Relaxed point defects in Ca5Al2Si2N8 (Pbcn)

Each is one defect in a periodic cell, named by the atoms that it adds and removes. Nearby atoms may have rearranged, and its site needn't be the most stable one. Unless it was free, the lattice is the bulk crystal's, which may come from another functional.

Ca in place of one Al atom (Al15Ca41N64Si16, charge -1), loosely relaxed in r2SCAN:
136
Lattice="9.2255 -6.1406 0 9.2255 6.1406 0 0 0 15.4479" pbc="T T T"
N 7.906 -2.926 0.014
N 10.51 -3.139 0.093
N 3.307 -0.07 0.091
N 12.555 -0.091 0.091
N 10.522 2.975 0.086
Ca 12.527 -3.827 1.118
Si 9.165 -3.624 1.121
Ca 10.532 -0.782 1.145
Ca 1.294 -0.748 1.131
Si 4.667 -0.568 1.097
Si 13.908 -0.571 1.106
Si 9.164 2.491 1.093
Ca 12.54 2.303 1.154
N 8.794 -5.257 1.421
N 5.03 -2.195 1.416
N 14.285 -2.199 1.411
N 8.795 0.864 1.403
Ca 6.437 -4.107 1.607
Ca 7.397 -1.043 1.631
Ca 16.64 -1.034 1.598
Ca 6.433 2.028 1.605
N 9.077 -2.616 2.531
N 4.804 0.44 2.503
N 14.015 0.451 2.506
N 9.05 3.514 2.492
N 11.797 -3.905 3.589
N 2.075 -0.833 3.587
N 11.311 -0.835 3.598
N 11.761 2.232 3.594
Al 10.563 3.622 3.648
Al 10.595 -2.524 3.667
Al 3.288 0.55 3.655
Al 12.506 0.551 3.661
Ca 9.223 -5.278 3.862
Ca 4.615 -2.218 3.856
Ca 13.837 -2.222 3.857
Ca 9.253 0.848 3.854
N 6.709 -3.913 4.134
Al 7.919 -2.526 4.089
N 16.378 -0.843 4.127
Al 5.96 0.542 4.069
Al 15.183 0.549 4.067
N 6.687 2.229 4.135
Al 7.888 3.614 4.059
N 7.166 -0.844 4.152
N 9.469 -2.648 5.236
N 13.662 0.447 5.224
N 4.441 0.452 5.229
N 9.399 3.525 5.221
Ca 12.006 -4.113 6.135
Ca 1.84 -1.052 6.089
Ca 11.046 -1.041 6.141
Ca 12.021 2.026 6.124
N 9.654 -5.289 6.337
N 4.165 -2.198 6.293
N 13.393 -2.203 6.32
N 9.698 0.882 6.29
Ca 5.902 -3.825 6.563
Si 9.284 -3.655 6.64
Ca 17.15 -0.779 6.569
Ca 7.921 -0.735 6.571
Si 4.552 -0.579 6.626
Si 13.776 -0.575 6.622
Ca 5.898 2.29 6.574
Si 9.296 2.495 6.617
N 7.892 -3.078 7.51
N 5.905 -0.095 7.634
N 15.136 -0.091 7.613
N 7.93 2.939 7.634
N 3.316 0.07 7.796
N 12.545 0.085 7.806
N 10.523 3.174 7.795
N 10.482 -3.043 7.914
Si 9.041 -2.453 8.765
Ca 1.274 0.625 8.819
Si 4.673 0.561 8.814
Si 13.914 0.604 8.785
Si 9.152 3.621 8.807
Ca 12.575 -2.283 8.893
Ca 10.537 0.778 8.886
Ca 12.552 3.829 8.872
N 8.799 -0.791 9.033
N 5.06 2.193 9.096
N 14.268 2.237 9.053
N 8.724 5.234 9.101
Ca 7.384 1.051 9.306
Ca 6.431 4.127 9.312
Ca 6.445 -2.057 9.38
Ca 16.565 1.02 9.369
N 8.558 -3.329 10.137
N 4.806 -0.454 10.216
N 14.119 -0.334 10.214
N 9.082 2.612 10.221
Ca 10.55 -3.617 11.131
N 1.937 0.446 11.219
N 12.188 -2.221 11.322
N 11.261 0.758 11.333
N 11.928 3.711 11.347
Al 3.302 -0.691 11.368
Al 12.608 -0.489 11.381
Al 10.597 2.471 11.394
Ca 9.143 -0.814 11.599
Ca 4.695 2.238 11.594
Ca 13.863 2.208 11.625
Ca 9.204 5.257 11.591
Al 7.793 -3.577 11.831
Al 5.919 -0.529 11.814
Al 15.215 -0.537 11.802
Al 7.909 2.517 11.784
N 6.704 3.902 11.845
N 7.163 0.834 11.853
N 16.402 0.833 11.891
N 6.564 -2.222 11.965
N 9.248 -3.515 13.044
N 4.404 -0.408 12.961
N 13.728 -0.37 12.973
N 9.414 2.624 12.953
Ca 1.806 1.036 13.712
Ca 12.026 -2.02 13.773
Ca 12.017 4.106 13.846
Ca 11.064 1.025 13.853
N 9.639 -0.848 14.062
N 4.193 2.228 14.076
N 13.413 2.228 14.12
N 9.647 5.271 14.079
Ca 5.908 -2.274 14.33
Ca 7.915 0.777 14.316
Ca 17.164 0.813 14.293
Ca 5.917 3.87 14.309
Si 9.248 -2.476 14.392
Si 4.535 0.591 14.367
Si 13.804 0.602 14.391
Si 9.289 3.639 14.362
N 5.9 0.093 15.373
N 15.155 0.1 15.402
N 7.925 3.144 15.365

Al in place of one N atom (Al17Ca40N63Si16, charge +2), loosely relaxed in r2SCAN:
136
Lattice="9.2255 -6.1406 0 9.2255 6.1406 0 0 0 15.4479" pbc="T T T"
N 10.528 2.953 0.019
N 10.542 -3.131 0.109
N 3.323 -0.094 0.095
N 12.536 -0.059 0.056
Si 9.181 2.473 1.042
Si 9.187 -3.64 1.115
Si 4.681 -0.592 1.102
Si 13.889 -0.568 1.056
Ca 12.54 2.293 1.143
Ca 12.541 -3.855 1.164
Ca 1.304 -0.787 1.163
Ca 10.538 -0.759 1.163
N 14.258 -2.204 1.329
N 8.814 -5.275 1.393
N 5.054 -2.22 1.396
Ca 16.636 -1.071 1.444
N 8.79 0.864 1.405
Ca 6.44 -4.131 1.547
Ca 6.419 1.99 1.535
Ca 7.42 -1.065 1.608
N 9.127 3.544 2.399
N 9.093 -2.64 2.53
N 4.795 0.402 2.52
N 13.974 0.454 2.457
N 11.293 -0.846 3.634
Al 12.502 0.539 3.647
N 11.803 2.236 3.593
Al 10.582 3.595 3.64
N 11.862 -3.892 3.65
Al 10.607 -2.562 3.671
N 2.036 -0.822 3.676
Al 3.288 0.53 3.695
Ca 9.039 -5.427 3.828
Ca 4.65 -2.265 3.847
Ca 13.876 -2.248 3.77
N 16.293 -0.947 3.853
Ca 9.236 0.816 3.872
Al 7.936 3.545 3.858
Al 15.165 0.514 3.964
N 6.75 -3.983 4.094
Al 7.93 -2.575 4.07
Al 5.978 0.51 4.052
N 6.705 2.208 4.126
N 7.173 -0.895 4.17
N 9.356 3.384 5.126
N 13.708 0.447 5.216
N 9.462 -2.73 5.268
N 4.483 0.439 5.255
Ca 12.136 -4.032 6.119
Ca 1.847 -1.17 6.111
Ca 11.059 -1.012 6.094
Ca 12.045 2.016 6.104
Ca 7.044 4.631 6.115
N 4.189 -2.236 6.321
N 13.617 -2.182 6.33
N 9.639 0.812 6.344
Ca 5.99 -3.9 6.534
Ca 7.917 -0.797 6.586
Si 4.553 -0.613 6.635
Ca 5.895 2.068 6.605
Si 9.273 2.45 6.578
Si 13.766 -0.518 6.655
Si 9.413 -3.544 6.778
Al 18.031 0.243 7.059
N 7.919 2.96 7.62
N 7.983 -3.167 7.72
N 5.903 -0.137 7.673
N 15.145 -0.066 7.679
N 10.523 3.142 7.725
N 3.306 0.083 7.784
N 12.547 0.123 7.791
N 10.597 -2.811 7.887
Si 9.182 3.742 8.669
Si 4.672 0.552 8.826
Si 13.904 0.614 8.829
Ca 10.513 0.779 8.843
N 9.009 5.499 8.766
Si 9.2 -2.432 8.92
Ca 12.6 -2.201 8.942
Ca 12.519 3.843 8.899
Ca 1.566 0.98 9.111
N 5.02 2.192 9.106
N 14.277 2.235 9.144
N 8.756 -0.828 9.169
Ca 6.423 -1.998 9.34
Ca 7.411 1.084 9.348
Ca 6.422 4.095 9.35
Ca 16.567 1.117 9.464
N 4.774 -0.439 10.236
N 13.997 -0.422 10.214
N 9.014 2.902 10.183
N 9.106 -3.488 10.28
N 11.775 -2.183 11.346
N 11.256 0.898 11.251
N 11.748 3.97 11.327
Al 3.301 -0.519 11.438
Al 12.476 -0.482 11.39
N 2.116 0.896 11.424
Al 10.539 2.594 11.35
Al 10.579 -3.556 11.496
Ca 9.213 -0.799 11.617
Ca 4.59 2.239 11.618
Ca 13.831 2.287 11.613
Ca 9.311 5.312 11.618
Al 7.908 -3.577 11.83
Al 5.973 -0.511 11.791
Al 15.154 -0.502 11.79
N 7.171 0.892 11.806
N 16.398 0.864 11.848
Al 7.866 2.601 11.771
N 6.634 3.948 11.839
N 6.711 -2.194 11.861
N 13.641 -0.372 12.932
N 9.383 2.661 12.903
N 9.396 -3.506 13.009
N 4.479 -0.434 12.969
Ca 11.049 1.077 13.824
Ca 12.036 -1.985 13.887
Ca 1.828 1.069 13.927
Ca 12.026 4.137 13.88
N 9.667 -0.844 14.063
N 4.184 2.207 14.07
N 13.421 2.247 14.052
N 9.645 5.282 14.051
Ca 5.931 -2.268 14.303
Si 13.776 0.616 14.346
Ca 7.924 0.778 14.278
Ca 17.163 0.804 14.285
Si 9.284 3.643 14.327
Ca 5.905 3.85 14.27
Si 9.298 -2.467 14.395
Si 4.564 0.581 14.375
N 15.137 0.106 15.339
N 7.926 3.125 15.325
N 7.943 -2.959 15.405
N 5.919 0.09 15.386

Al in place of one N atom (Al17Ca40N63Si16, charge +4), relaxed in r2SCAN:
136
Lattice="9.2255 -6.1406 0 9.2255 6.1406 0 0 0 15.4479" pbc="T T T"
N 10.538 2.947 0.025
N 10.555 -3.099 0.121
N 3.326 -0.078 0.087
N 12.552 -0.062 0.052
Si 9.191 2.471 1.046
Si 9.191 -3.618 1.103
Ca 10.557 -0.74 1.14
Si 4.679 -0.565 1.103
Si 13.903 -0.562 1.059
Ca 12.547 2.295 1.13
Ca 12.548 -3.841 1.164
Ca 1.317 -0.788 1.156
N 8.826 -5.259 1.365
N 5.048 -2.194 1.397
N 14.279 -2.196 1.354
N 8.798 0.863 1.403
Ca 16.645 -1.054 1.461
Ca 6.432 1.998 1.531
Ca 6.433 -4.101 1.559
Ca 7.422 -1.044 1.593
N 9.13 3.54 2.411
N 9.074 -2.645 2.536
N 4.764 0.438 2.525
N 13.998 0.457 2.466
N 11.301 -0.829 3.638
Al 12.507 0.563 3.629
N 11.776 2.251 3.582
Ca 9.099 -5.348 3.743
N 11.821 -3.867 3.724
Al 10.585 -2.523 3.662
N 2.009 -0.785 3.7
Al 3.264 0.559 3.715
Al 10.578 3.633 3.659
Ca 4.567 -2.192 3.809
Ca 13.886 -2.235 3.772
Ca 9.269 0.826 3.823
Al 7.944 3.566 3.845
N 16.367 -0.881 3.936
Al 7.887 -2.529 4.046
Al 5.965 0.549 4.046
Al 15.181 0.544 3.988
N 6.733 -3.943 4.137
N 7.172 -0.842 4.157
N 6.696 2.253 4.151
N 13.689 0.493 5.199
N 9.33 3.469 5.178
N 9.387 -2.617 5.273
N 4.48 0.456 5.258
Ca 12.223 -4.014 6.141
Ca 11.107 -1.01 6.066
Ca 12 2.049 6.051
Ca 7.091 4.474 6.121
Ca 1.689 -1.071 6.195
N 4.081 -2.207 6.29
N 9.715 0.83 6.311
N 13.759 -2.147 6.371
Ca 5.847 -3.729 6.473
Ca 7.962 -0.738 6.535
Si 9.36 -3.654 6.603
Si 4.501 -0.612 6.623
Si 13.86 -0.467 6.604
Ca 5.907 2.005 6.633
Si 9.287 2.444 6.58
Al 17.277 0.55 7.395
N 15.356 0.086 7.505
N 7.912 2.844 7.625
N 8.001 -3.628 7.74
N 5.884 -0.209 7.661
N 10.503 3.164 7.744
N 10.577 -3.117 7.786
N 3.281 0.087 7.798
N 12.665 0.107 7.789
N 8.76 5.453 8.639
Si 9.125 3.71 8.658
Si 4.669 0.516 8.833
Ca 10.549 0.75 8.81
Si 13.935 0.664 8.834
Si 9.216 -2.643 8.865
Ca 12.605 -2.277 8.908
Ca 12.523 3.832 8.888
N 8.804 -1.01 8.972
Ca 1.471 0.819 9.124
N 5.047 2.154 9.092
N 14.297 2.265 9.149
Ca 7.432 1.014 9.345
Ca 6.459 -2.01 9.362
Ca 6.439 4.037 9.397
Ca 16.452 1.101 9.764
N 4.794 -0.474 10.237
N 14.12 -0.396 10.18
N 8.988 2.917 10.187
N 9.108 -3.575 10.297
N 11.274 0.895 11.175
N 11.799 -2.178 11.259
Al 12.511 -0.478 11.342
Al 10.538 2.588 11.326
N 11.743 3.97 11.315
Al 3.32 -0.533 11.439
N 2.133 0.875 11.401
Al 10.622 -3.575 11.467
Ca 9.263 -0.84 11.596
Ca 4.603 2.211 11.622
Ca 13.788 2.336 11.651
Ca 9.322 5.27 11.738
N 6.744 -2.206 11.849
Al 5.996 -0.525 11.792
N 7.214 0.859 11.769
Al 7.872 2.584 11.778
Al 7.95 -3.572 11.919
Al 15.175 -0.514 11.864
N 6.633 3.93 11.862
N 16.413 0.866 12.006
N 13.622 -0.35 12.909
N 9.396 2.671 12.895
N 9.473 -3.463 13.004
N 4.504 -0.435 12.967
Ca 11.07 1.086 13.811
Ca 12.044 -1.977 13.862
Ca 1.841 1.084 13.936
Ca 12.032 4.154 13.901
N 9.692 -0.822 14.041
N 4.182 2.213 14.058
N 13.42 2.254 14.059
N 9.671 5.277 14.086
Ca 5.931 -2.263 14.316
Si 13.786 0.622 14.344
Ca 7.941 0.777 14.274
Ca 17.187 0.8 14.348
Si 9.297 3.636 14.338
Ca 5.913 3.835 14.299
Si 9.325 -2.439 14.395
Si 4.573 0.589 14.371
N 15.144 0.104 15.337
N 7.938 3.13 15.335
N 7.958 -2.936 15.389
N 5.924 0.112 15.393

Al in place of one N atom (Al17Ca40N63Si16, charge -2), loosely relaxed in r2SCAN:
136
Lattice="9.2255 -6.1406 0 9.2255 6.1406 0 0 0 15.4479" pbc="T T T"
N 10.525 -3.143 0.072
N 3.296 -0.085 0.069
N 12.538 -0.084 0.064
N 10.526 2.947 0.069
Si 9.163 -3.634 1.07
Ca 1.303 -0.805 1.135
Ca 10.535 -0.78 1.149
Si 4.639 -0.563 1.102
Si 13.889 -0.579 1.077
Si 9.163 2.456 1.07
Ca 12.509 -3.85 1.202
Ca 12.537 2.296 1.173
N 8.796 -5.273 1.31
N 5.027 -2.192 1.372
N 14.251 -2.213 1.357
N 8.792 0.838 1.398
Ca 16.625 -1.067 1.511
Ca 6.421 -4.106 1.561
Ca 7.382 -1.05 1.586
Ca 6.409 2.012 1.585
N 9.058 3.496 2.439
N 9.056 -2.634 2.485
N 4.716 0.477 2.49
N 13.996 0.466 2.454
N 2.11 -0.922 3.483
N 11.339 -0.836 3.521
N 11.735 -3.894 3.606
Al 12.527 0.54 3.648
N 11.781 2.208 3.614
Al 10.556 3.567 3.625
Ca 9.174 -5.332 3.71
Al 10.548 -2.488 3.676
Al 3.203 0.537 3.7
Ca 4.642 -2.223 3.858
Ca 13.862 -2.224 3.866
N 16.281 -0.945 3.917
Ca 9.263 0.775 3.888
Al 7.882 3.546 3.945
N 6.654 -3.883 3.987
Al 7.869 -2.492 4.026
N 7.069 -0.838 4.044
Al 5.885 0.545 4.04
Al 15.196 0.538 3.988
N 6.638 2.213 4.122
N 9.35 -2.275 5.205
N 4.409 0.414 5.248
N 13.719 0.421 5.215
N 9.349 3.392 5.158
Ca 1.93 -1.27 6.068
Ca 11.109 -0.974 6.1
Ca 11.961 -4.127 6.219
Ca 12.112 2.006 6.164
N 4.295 -2.247 6.347
N 13.474 -2.192 6.337
Ca 7.464 4.923 6.332
N 9.712 0.859 6.352
Al 9.312 -5.48 6.481
Ca 6.155 -3.905 6.498
Ca 7.903 -0.659 6.525
Si 9.25 -3.295 6.645
Ca 5.854 2.221 6.604
Si 9.306 2.473 6.636
Si 4.575 -0.601 6.662
Si 13.784 -0.556 6.663
N 7.902 -2.772 7.683
N 15.131 -0.135 7.7
N 5.918 -0.04 7.661
N 7.936 2.91 7.67
N 10.532 -2.587 7.808
N 12.578 0.15 7.809
N 10.531 3.149 7.812
N 3.343 0.006 7.852
Si 4.674 0.574 8.836
Si 13.951 0.592 8.842
Si 9.175 -2.313 8.873
Ca 12.558 -2.226 8.901
Ca 10.521 0.747 8.892
Si 9.17 3.606 8.856
Ca 12.571 3.805 8.893
Ca 1.365 0.59 9.048
Ca 16.836 1.052 9.026
N 5.004 2.216 9.13
N 14.327 2.211 9.149
Ca 6.435 -1.995 9.322
N 8.771 -0.735 9.328
Ca 7.383 1.064 9.371
Ca 6.466 4.141 9.358
N 8.771 5.159 9.362
N 9.097 -3.463 10.204
N 14.008 -0.432 10.249
N 9.085 2.524 10.23
N 4.804 -0.408 10.263
N 11.795 3.908 11.32
Al 10.578 -3.594 11.397
N 11.799 -2.228 11.356
Al 3.292 -0.548 11.421
Al 12.52 -0.542 11.416
N 11.338 0.848 11.373
N 2.106 0.859 11.412
Al 10.587 2.521 11.387
Ca 9.214 -0.819 11.635
Ca 4.59 2.212 11.583
Ca 13.906 2.2 11.582
Al 7.897 -3.617 11.743
Ca 9.134 5.291 11.666
Al 5.962 -0.544 11.81
Al 15.197 -0.534 11.784
Al 7.909 2.515 11.797
N 6.696 -2.226 11.876
N 16.389 0.85 11.91
N 7.131 0.862 11.933
N 6.715 3.918 11.868
N 9.4 -3.498 12.95
N 9.422 2.638 12.949
N 4.455 -0.475 12.983
N 13.692 -0.462 12.967
Ca 11.063 1.045 13.848
Ca 12.016 4.098 13.843
Ca 12.026 -2.03 13.86
Ca 1.81 1.052 13.872
N 4.176 2.197 14.045
N 9.662 -0.85 14.073
N 13.423 2.201 14.056
N 9.638 5.264 14.1
Si 9.286 -2.48 14.348
Ca 5.905 -2.285 14.284
Ca 7.912 0.768 14.302
Ca 17.143 0.808 14.285
Ca 5.909 3.829 14.266
Si 4.544 0.575 14.363
Si 13.789 0.571 14.353
Si 9.286 3.627 14.36
N 7.921 3.108 15.343
N 7.924 -2.957 15.356
N 5.896 0.107 15.39
N 15.142 0.079 15.358

Al in place of one N atom (Al17Ca40N63Si16, charge +3, atomic moments summing to 0.4 μB), loosely relaxed in r2SCAN:
136
Lattice="9.2255 -6.1406 0 9.2255 6.1406 0 0 0 15.4479" pbc="T T T"
N 10.535 2.947 0.02
N 10.553 -3.107 0.119
N 3.322 -0.082 0.084
N 12.544 -0.056 0.053
Si 9.19 2.471 1.043
Si 9.193 -3.621 1.112
Si 4.675 -0.571 1.101
Si 13.895 -0.56 1.058
Ca 12.541 2.295 1.138
Ca 12.541 -3.845 1.172
Ca 1.312 -0.783 1.168
Ca 10.555 -0.748 1.155
N 14.265 -2.196 1.339
N 8.823 -5.259 1.378
N 5.045 -2.199 1.395
Ca 16.644 -1.057 1.45
N 8.798 0.862 1.401
Ca 6.424 1.997 1.526
Ca 6.434 -4.106 1.559
Ca 7.421 -1.048 1.597
N 9.136 3.539 2.405
N 9.087 -2.632 2.533
N 4.761 0.432 2.519
N 13.981 0.462 2.462
N 11.299 -0.82 3.645
Al 12.507 0.566 3.644
N 11.785 2.258 3.592
N 11.848 -3.852 3.703
Al 10.592 -2.523 3.68
N 2.003 -0.781 3.697
Al 3.262 0.562 3.716
Al 10.579 3.633 3.665
Ca 9.065 -5.374 3.794
Ca 4.593 -2.2 3.826
Ca 13.885 -2.232 3.768
Ca 9.261 0.828 3.838
Al 7.936 3.557 3.833
N 16.324 -0.915 3.872
Al 5.963 0.536 4.041
Al 15.178 0.536 3.971
N 6.744 -3.954 4.105
Al 7.904 -2.536 4.05
N 7.164 -0.857 4.147
N 6.7 2.233 4.129
N 13.71 0.493 5.212
N 9.324 3.461 5.161
N 9.396 -2.607 5.28
N 4.482 0.444 5.253
Ca 11.096 -1.006 6.089
Ca 12.008 2.067 6.066
Ca 7.072 4.518 6.087
Ca 12.237 -4.02 6.156
Ca 1.637 -1.011 6.191
N 4.133 -2.225 6.301
N 9.69 0.841 6.327
N 13.742 -2.146 6.365
Ca 5.9 -3.783 6.476
Ca 7.963 -0.762 6.537
Si 9.481 -3.69 6.601
Si 4.511 -0.619 6.625
Si 13.841 -0.472 6.629
Ca 5.921 2.022 6.618
Si 9.278 2.465 6.582
Al 17.352 0.478 7.339
N 15.298 0.056 7.596
N 7.907 2.891 7.624
N 8.079 -3.685 7.714
N 5.893 -0.191 7.658
N 10.499 3.187 7.737
N 10.622 -3.007 7.821
N 3.291 0.076 7.801
N 12.637 0.121 7.797
Si 9.131 3.727 8.675
Si 4.674 0.521 8.828
Si 13.952 0.653 8.829
Ca 10.534 0.752 8.813
N 8.789 5.464 8.751
Si 9.226 -2.623 8.851
Ca 12.61 -2.252 8.922
Ca 12.53 3.833 8.875
N 8.759 -1.001 8.976
Ca 1.474 0.858 9.098
N 5.045 2.16 9.092
N 14.304 2.263 9.16
Ca 7.426 1.027 9.335
Ca 6.456 -2.008 9.364
Ca 6.433 4.066 9.369
Ca 16.489 1.1 9.719
N 4.793 -0.469 10.236
N 14.089 -0.395 10.199
N 8.999 2.886 10.184
N 9.107 -3.538 10.3
N 11.261 0.883 11.195
N 11.797 -2.182 11.289
Al 10.539 2.581 11.332
N 11.746 3.961 11.318
Al 3.313 -0.535 11.432
Al 12.506 -0.481 11.356
N 2.126 0.874 11.394
Al 10.615 -3.575 11.47
Ca 9.252 -0.847 11.589
Ca 4.602 2.216 11.613
Ca 13.8 2.324 11.637
Ca 9.311 5.275 11.697
Al 5.989 -0.522 11.791
Al 15.17 -0.51 11.85
N 7.204 0.864 11.775
Al 7.871 2.584 11.771
Al 7.942 -3.57 11.906
N 6.74 -2.199 11.861
N 6.639 3.936 11.855
N 16.404 0.872 11.99
N 13.627 -0.361 12.922
N 9.392 2.667 12.896
N 9.459 -3.477 13.009
N 4.495 -0.437 12.965
Ca 11.062 1.079 13.814
Ca 12.041 -1.981 13.869
Ca 1.837 1.076 13.929
Ca 12.027 4.148 13.893
N 9.684 -0.83 14.042
N 4.184 2.21 14.055
N 13.417 2.253 14.054
N 9.661 5.278 14.077
Ca 5.929 -2.266 14.313
Si 13.781 0.622 14.345
Ca 7.936 0.775 14.269
Ca 17.182 0.802 14.336
Si 9.292 3.636 14.333
Ca 5.908 3.84 14.291
Si 9.319 -2.448 14.397
Si 4.569 0.586 14.369
N 15.14 0.11 15.341
N 7.934 3.126 15.331
N 7.955 -2.941 15.395
N 5.921 0.105 15.389

Al in place of one N atom (Al17Ca40N63Si16, charge +1, atomic moments summing to 0.4 μB), loosely relaxed in r2SCAN:
136
Lattice="9.2255 -6.1406 0 9.2255 6.1406 0 0 0 15.4479" pbc="T T T"
N 10.525 2.96 0.024
N 10.535 -3.144 0.106
N 3.32 -0.095 0.095
N 12.536 -0.068 0.059
Si 9.172 2.469 1.035
Si 9.18 -3.65 1.115
Si 4.68 -0.599 1.099
Si 13.889 -0.579 1.061
Ca 12.542 2.287 1.147
Ca 12.538 -3.859 1.17
Ca 1.301 -0.79 1.156
Ca 10.534 -0.775 1.166
N 14.259 -2.212 1.343
N 8.809 -5.284 1.394
N 5.056 -2.226 1.395
N 8.792 0.856 1.393
Ca 16.633 -1.071 1.471
Ca 6.419 1.991 1.548
Ca 6.44 -4.139 1.556
Ca 7.415 -1.071 1.615
N 9.095 3.527 2.397
N 9.082 -2.649 2.53
N 4.806 0.402 2.509
N 13.977 0.438 2.461
N 11.822 -3.943 3.624
N 2.095 -0.901 3.581
N 11.29 -0.884 3.632
N 11.792 2.19 3.588
Al 10.574 3.551 3.6
Al 10.59 -2.593 3.68
Al 3.29 0.497 3.672
Al 12.5 0.501 3.653
Ca 13.866 -2.265 3.811
Ca 9.088 -5.43 3.852
Ca 4.67 -2.287 3.852
N 16.301 -0.952 3.894
Ca 9.252 0.809 3.875
Al 7.92 3.531 3.886
Al 15.164 0.503 3.976
N 6.717 -3.978 4.08
Al 7.919 -2.591 4.077
Al 5.97 0.498 4.055
N 6.685 2.195 4.121
N 7.174 -0.901 4.161
N 9.37 3.34 5.103
N 4.464 0.419 5.248
N 13.706 0.413 5.216
N 9.435 -2.798 5.278
Ca 1.963 -1.301 6.01
Ca 12.013 -4.1 6.115
Ca 11.042 -1.059 6.117
Ca 12.078 1.972 6.13
Ca 7.191 4.758 6.199
N 4.257 -2.241 6.345
N 13.514 -2.212 6.33
N 9.667 0.798 6.334
Ca 6.032 -3.898 6.553
Ca 7.888 -0.732 6.577
Ca 5.856 2.135 6.591
Si 9.291 2.432 6.572
Si 4.575 -0.601 6.654
Si 13.745 -0.557 6.655
Si 9.256 -3.507 6.856
Al 9.141 -5.889 6.964
N 7.938 2.953 7.609
N 5.916 -0.074 7.68
N 15.112 -0.107 7.685
N 10.542 3.114 7.722
N 7.897 -2.877 7.751
N 3.329 0.08 7.802
N 12.534 0.113 7.791
N 10.537 -2.775 7.896
Si 9.205 3.74 8.662
Si 4.679 0.584 8.833
Si 13.901 0.599 8.828
N 9.024 5.477 8.764
Si 9.174 -2.318 8.939
Ca 12.573 -2.198 8.929
Ca 10.536 0.807 8.864
Ca 12.518 3.862 8.893
Ca 1.57 1.01 9.101
N 5.011 2.226 9.126
N 14.269 2.224 9.128
N 8.801 -0.716 9.27
Ca 16.663 1.139 9.283
Ca 6.393 -1.976 9.351
Ca 7.411 1.116 9.352
Ca 6.436 4.117 9.352
N 4.774 -0.402 10.248
N 13.975 -0.433 10.218
N 9.026 2.904 10.189
N 9.091 -3.433 10.267
N 11.279 0.913 11.286
N 11.759 3.975 11.326
N 11.766 -2.179 11.374
Al 3.292 -0.505 11.435
Al 12.477 -0.485 11.401
N 2.098 0.907 11.419
Al 10.547 2.602 11.36
Al 10.558 -3.543 11.489
Ca 9.213 -0.778 11.637
Ca 4.592 2.251 11.615
Ca 13.83 2.27 11.589
Ca 9.279 5.331 11.584
Al 7.889 -3.574 11.793
Al 5.964 -0.499 11.8
Al 15.16 -0.494 11.767
N 7.16 0.905 11.837
N 16.409 0.86 11.791
Al 7.871 2.604 11.78
N 6.645 3.957 11.842
N 6.688 -2.19 11.877
N 13.656 -0.379 12.936
N 9.39 2.658 12.909
N 9.374 -3.511 13.003
N 4.462 -0.428 12.973
Ca 11.049 1.077 13.831
Ca 12.033 -1.988 13.889
Ca 1.822 1.066 13.914
Ca 12.023 4.135 13.868
N 9.639 5.284 14.041
N 9.664 -0.85 14.079
N 4.181 2.21 14.076
N 13.418 2.24 14.053
Ca 5.926 -2.274 14.303
Si 13.777 0.609 14.349
Ca 7.917 0.778 14.284
Ca 17.155 0.804 14.266
Si 9.281 3.648 14.324
Ca 5.905 3.854 14.264
Si 9.289 -2.476 14.393
Si 4.558 0.583 14.377
N 15.137 0.098 15.343
N 7.922 3.124 15.318
N 7.937 -2.967 15.406
N 5.917 0.085 15.382
